Relaxed crystal structures

Sm3Cu3Sb4 (I-43d), relaxed in r2SCAN+rVV10:
{"group": "I-43d", "cell": {"a": 9.614}, "sites": [["Sm", "12a", 0.375, 0, 0.25], ["Cu", "12b", 0.875, 0, 0.25], ["Sb", "16c", 0.0791, 0.0791, 0.0791]]}

Ce3Ni3Sb4 (I-43d), relaxed in r2SCAN+rVV10:
{"group": "I-43d", "cell": {"a": 9.451}, "sites": [["Ce", "12a", 0.375, 0, 0.25], ["Ni", "12b", 0.875, 0, 0.25], ["Sb", "16c", 0.0793, 0.0793, 0.0793]]}

U3Ni3Sb4 (I-43d), relaxed in r2SCAN+rVV10:
{"group": "I-43d", "cell": {"a": 9.39}, "sites": [["U", "12a", 0.375, 0, 0.25], ["Ni", "12b", 0.875, 0, 0.25], ["Sb", "16c", 0.0812, 0.0812, 0.0812]]}

Th3Co3Sb4 (I-43d), relaxed in r2SCAN+rVV10:
{"group": "I-43d", "cell": {"a": 9.592}, "sites": [["Th", "12a", 0.375, 0, 0.25], ["Co", "12b", 0.875, 0, 0.25], ["Sb", "16c", 0.0776, 0.0776, 0.0776]]}

Th3Cu3Sb4 (I-43d), relaxed in r2SCAN:
{"group": "I-43d", "cell": {"a": 9.758}, "sites": [["Th", "12a", 0.375, 0, 0.25], ["Cu", "12b", 0.875, 0, 0.25], ["Sb", "16c", 0.0834, 0.0834, 0.0834]]}
